Relaxed structures from a DFT study of gaseous Ga(OMe); name: methoxogallium

They can include metastable forms and fragments. An ion may have rearranged or come apart. Learned potentials proposed many of the starting structures.

The neutral form of Ga(OMe) (1 C, 1 Ga, 3 H and 1 O atoms, singlet), relaxed in ωB97X-D3(BJ):
6
pbc="F F F"
Ga -1.026 0.247 2.299
C 0.227 -0.036 -0.498
O -0.427 -0.322 0.708
H 0.486 1.027 -0.583
H 1.153 -0.618 -0.579
H -0.414 -0.299 -1.347

The cation of Ga(OMe) (1 C, 1 Ga, 3 H and 1 O atoms, charge +1, doublet), relaxed in ωB97X-D3(BJ):
6
pbc="F F F"
Ga -1.139 0.364 2.598
C 0.249 -0.013 -0.548
O -0.345 -0.399 0.62
H 0.444 1.057 -0.63
H 1.17 -0.618 -0.663
H -0.379 -0.392 -1.378
